Relaxed surfaces of Mn4AlSi3 (R3)

Miller indices refer to the conventional cell with roughly a = 6.5 Å, c = 8.0 Å. A slab's termination, or an adsorbate's site, needn't be the most stable one. Unless it was free, the lattice is the bulk crystal's, which may come from another functional.

A (10-11) slab (3 Al, 12 Mn and 9 Si atoms, net moment 29.4 μB), relaxed in r2SCAN with the first 8 atoms held:
24
Lattice="4.6223 0 0 0.0844 4.6215 0 0 0 26.7842" pbc="T T F"
Mn 1.708 2.899 11.761
Al 3.978 3.906 11.794
Si 1.576 0.661 12.65
Mn 3.952 1.636 12.802
Mn 2.93 3.899 14.046
Si 0.69 3.008 14.121
Mn 0.635 0.623 15.019
Si 3.02 1.521 15.023
Mn 1.86 2.974 7.192
Al 4.183 4.076 7.219
Si 1.691 0.74 7.935
Mn 4.05 1.775 8.181
Mn 3.012 3.975 9.452
Si 0.755 3.092 9.552
Mn 0.707 0.715 10.374
Si 3.08 1.617 10.366
Mn 1.633 2.822 16.378
Al 3.902 3.843 16.44
Si 1.486 0.566 17.25
Mn 3.834 1.568 17.399
Si 0.621 2.958 18.707
Mn 2.865 3.823 18.764
Si 2.609 1.491 19.542
Mn 0.317 0.61 19.565

A (10-11) slab (3 Al, 12 Mn and 9 Si atoms, net moment 30 μB), relaxed in r2SCAN with the first 8 atoms held:
24
Lattice="4.6223 0 0 0.0844 4.6215 0 0 0 26.8984" pbc="T T F"
Si 0.69 3.008 11.836
Mn 2.93 3.899 11.761
Mn 0.635 0.623 12.734
Si 3.02 1.521 12.739
Mn 1.624 2.816 14.097
Al 3.894 3.824 14.13
Si 1.492 0.578 14.986
Mn 3.868 1.554 15.138
Mn 2.853 3.959 7.097
Si 0.541 3.087 7.283
Mn 0.734 0.749 8.072
Si 3.105 1.599 8.13
Mn 1.683 2.913 9.491
Al 3.973 3.925 9.512
Si 1.592 0.67 10.356
Mn 3.963 1.646 10.526
Mn 2.831 3.816 16.393
Si 0.589 2.931 16.471
Mn 0.553 0.561 17.319
Si 2.921 1.443 17.344
Mn 1.538 2.748 18.752
Al 3.829 3.702 18.764
Si 1.634 0.463 19.539
Mn 3.988 1.419 19.752

A (11-23) slab (5 Al, 20 Mn and 15 Si atoms, net moment 53.3 μB), relaxed in r2SCAN with the first 11 atoms held:
40
Lattice="4.6223 0 0 0.0844 10.2596 0 0 0 23.235" pbc="T T F"
Si 0.69 4.05 9.827
Mn 1.708 9.023 9.851
Si 3.02 3.129 11.303
Mn 3.952 8.365 11.349
Mn 2.845 0.686 11.44
Al 3.894 5.811 11.508
Mn 0.635 2.325 11.703
Si 1.576 7.426 11.653
Mn 1.624 4.897 11.932
Si 0.69 10.184 11.909
Si 3.02 9.262 13.384
Al 3.917 3.717 7.129
Mn 4.158 6.284 7.13
Si 2.998 1.159 7.154
Mn 2.99 8.95 7.186
Si 1.822 5.619 7.339
Mn 0.652 0.394 7.514
Mn 1.619 3.009 7.8
Si 0.695 8.243 7.778
Mn 3.942 2.25 9.217
Si 3.104 7.23 9.181
Mn 2.955 4.775 9.333
Al 3.973 9.966 9.431
Si 1.58 1.301 9.576
Mn 0.737 6.462 9.606
Mn 3.902 4.233 13.458
Mn 2.825 6.842 13.524
Al 3.863 1.662 13.583
Si 1.57 3.202 13.693
Mn 0.642 8.506 13.756
Si 0.54 6.151 13.919
Mn 1.598 0.752 14.036
Mn 3.869 0.119 15.56
Si 3.112 5.311 15.59
Mn 2.915 2.813 15.652
Al 3.791 7.84 15.748
Mn 0.744 4.442 15.785
Si 1.6 9.421 15.83
Si 0.631 2.023 15.907
Mn 1.491 7.008 15.996

A (01-12) slab (4 Al, 16 Mn and 12 Si atoms, net moment 40.2 μB), relaxed in r2SCAN with the first 12 atoms held:
32
Lattice="4.6223 0 0 0 6.4769 0 0 0 27.0865" pbc="T T F"
Si 3.105 0.633 11.105
Mn 1.708 2.509 11.132
Mn 0.719 0 11.742
Mn 2.93 4.84 12.02
Si 0.69 4.269 12.708
Mn 3.952 2.367 12.763
Si 1.576 1.575 13.352
Al 3.894 0 13.734
Si 3.02 3.871 14.402
Mn 1.624 5.747 14.429
Mn 0.635 3.238 15.039
Mn 2.845 1.601 15.317
Al 4.094 6.131 7.033
Si 3.081 3.829 7.841
Mn 1.764 5.797 7.898
Mn 0.738 3.298 8.375
Mn 3.073 1.539 8.614
Si 0.8 1.047 9.351
Mn 3.994 5.583 9.51
Si 1.635 4.779 10.083
Al 3.983 3.207 10.435
Si 0.595 1.021 15.978
Mn 3.855 5.623 16.06
Si 1.49 4.842 16.647
Al 3.778 3.265 17.004
Mn 1.492 2.544 17.608
Si 2.9 0.628 17.702
Mn 0.548 0.105 18.441
Mn 2.742 4.838 18.677
Si 0.448 4.269 19.231
Mn 3.708 2.283 19.341
Si 1.399 2.108 19.991

A (11-20) slab (4 Al, 16 Mn and 12 Si atoms, net moment 41 μB), relaxed in r2SCAN with the first 12 atoms held:
32
Lattice="4.6223 0 0 -0.1688 6.5941 0 0 0 26.8357" pbc="T T F"
Al 3.894 1.002 11.011
Mn 0.55 5.605 11.011
Mn 1.624 1.698 11.741
Mn 3.868 3.328 11.883
Mn 2.761 5.882 12.648
Si 1.492 3.918 12.674
Si 0.521 6.571 13.219
Si 3.02 1.67 13.617
Mn 0.635 2.308 14.249
Al 3.81 4.299 14.249
Mn 1.54 4.995 14.979
Mn 3.952 0.031 15.121
Si 3.052 1.889 7.099
Al 3.775 4.302 7.499
Mn 0.74 2.316 7.769
Mn 3.929 0.046 8.533
Mn 1.506 4.943 8.472
Si 1.58 0.627 9.398
Mn 2.915 2.663 9.45
Si 0.652 3.266 10.028
Si 2.923 4.996 10.386
Si 1.581 0.633 15.892
Mn 2.848 2.57 15.878
Si 0.583 3.254 16.45
Si 2.984 4.925 16.811
Mn 0.625 5.571 17.392
Al 3.863 0.994 17.501
Mn 1.567 1.517 18.41
Mn 3.917 3.386 18.457
Si 1.571 3.839 19.107
Mn 2.867 5.831 19.119
Si 0.54 5.988 19.772

A (3-1-21) slab (5 Al, 20 Mn and 15 Si atoms, net moment 53.9 μB), relaxed in r2SCAN with the first 10 atoms held:
40
Lattice="4.6223 0 0 0.2531 10.4078 0 0 0 23.1608" pbc="T T F"
Al 4.063 7.329 9.865
Si 1.745 8.182 11.244
Mn 0.719 2.956 11.297
Mn 1.624 0.175 11.44
Si 0.774 5.492 11.552
Si 3.105 3.758 11.7
Mn 4.121 8.989 11.812
Al 3.894 1.063 11.917
Mn 3.014 6.323 11.88
Si 1.576 1.916 13.295
Mn 0.964 5.191 7.234
Si 1.519 0.131 7.367
Al 3.515 3.51 7.378
Si 0.682 7.622 7.482
Mn 1.217 2.505 7.592
Si 3.308 6.027 7.64
Mn 3.836 0.782 7.654
Mn 2.987 8.517 7.706
Si 1.76 4.186 9.347
Mn 0.856 9.206 9.262
Mn 1.791 6.524 9.428
Si 0.597 1.218 9.604
Mn 2.927 2.198 9.747
Mn 4.093 4.83 9.726
Si 3.238 10.029 9.655
Mn 0.78 7.096 13.349
Mn 1.649 4.333 13.505
Si 0.898 9.677 13.578
Si 3.152 7.926 13.733
Mn 3.956 2.692 13.864
Mn 2.923 0.065 13.995
Al 3.907 5.213 14.026
Si 1.715 6.095 15.362
Mn 0.883 0.945 15.467
Mn 1.77 8.561 15.563
Si 0.48 3.66 15.783
Si 3.243 1.63 15.993
Mn 4.054 7.001 15.984
Mn 2.765 4.042 16.084
Al 4.023 9.585 16.313

A (02-21) slab (4 Al, 16 Mn and 12 Si atoms, net moment 42.5 μB), relaxed in r2SCAN with the first 14 atoms held:
32
Lattice="6.4769 0 0 3.2385 5.7466 0 0 0 24.5733" pbc="T T F"
Si 5.844 0.309 10.441
Si 2.208 3.208 10.513
Al 6.477 4.957 10.487
Mn 3.968 1.469 11.22
Mn 4.11 4.352 11.249
Mn 6.477 2.629 11.288
Si 1.663 0.89 12.129
Mn 8.114 4.764 12.444
Al 3.238 2.997 13.139
Si 5.844 4.095 13.093
Si 5.446 1.247 13.165
Mn 3.238 0.668 13.94
Mn 7.349 2.392 13.901
Mn 3.968 5.255 13.872
Mn 4.818 2.934 7.129
Al 6.604 1.124 7.598
Si 2.603 2.213 7.829
Si 5.462 5.162 7.921
Mn 7.178 3.402 8.512
Mn 4.202 0.612 8.555
Mn 3.251 4.588 8.656
Si 4.917 2.887 9.501
Mn 1.626 0.972 9.783
Si 8.197 4.676 14.755
Mn 4.914 2.747 15.067
Si 2.58 2.113 15.737
Si 5.44 5.067 15.799
Al 6.669 0.999 15.985
Mn 7.137 3.419 16.491
Mn 4.195 0.373 16.65
Mn 3.298 4.267 16.669
Si 5.17 2.413 17.52

A (10-14) slab (6 Al, 24 Mn and 18 Si atoms, net moment 60.9 μB), relaxed in r2SCAN with the first 16 atoms held:
48
Lattice="6.4769 0 0 0 7.9571 0 0 0 25.0289" pbc="T T F"
Si 2.606 0.487 10.97
Mn 0.872 2.336 11.196
Mn 0 4.952 11.389
Mn 4.876 1.148 11.628
Si 4.902 6.767 11.58
Al 3.238 3.108 11.788
Si 2.208 5.737 11.954
Mn 0.73 7.686 12.143
Si 5.844 3.172 12.886
Mn 4.11 5.021 13.111
Mn 3.238 7.638 13.304
Si 1.663 1.494 13.495
Mn 1.637 3.833 13.543
Al 0 5.793 13.703
Si 5.446 0.465 13.869
Mn 3.968 2.414 14.058
Si 2.759 3.151 7.232
Mn 0.904 4.878 7.364
Mn 6.475 7.57 7.558
Mn 4.933 3.803 7.756
Al 3.308 5.807 7.84
Si 4.941 1.446 7.894
Si 2.173 0.416 8.23
Mn 0.769 2.326 8.189
Si 5.789 5.806 9.025
Mn 4.116 7.664 9.269
Mn 3.258 2.271 9.514
Si 1.659 4.049 9.696
Mn 1.662 6.395 9.677
Al 0.02 0.419 9.886
Si 5.485 3.051 10.014
Mn 3.949 4.996 10.203
Si 2.584 5.882 14.762
Mn 0.856 7.697 15.018
Mn 0.003 2.34 15.212
Si 4.994 4.19 15.434
Mn 4.835 6.516 15.354
Al 3.192 0.518 15.604
Si 2.186 3.162 15.857
Mn 0.773 5.136 15.94
Si 5.732 0.464 16.65
Mn 4.204 2.373 16.939
Mn 3.263 5.03 17.129
Mn 1.473 1.305 17.332
Si 1.547 6.853 17.285
Al 6.445 3.455 17.597
Si 5.623 5.894 17.552
Mn 3.856 7.576 17.888
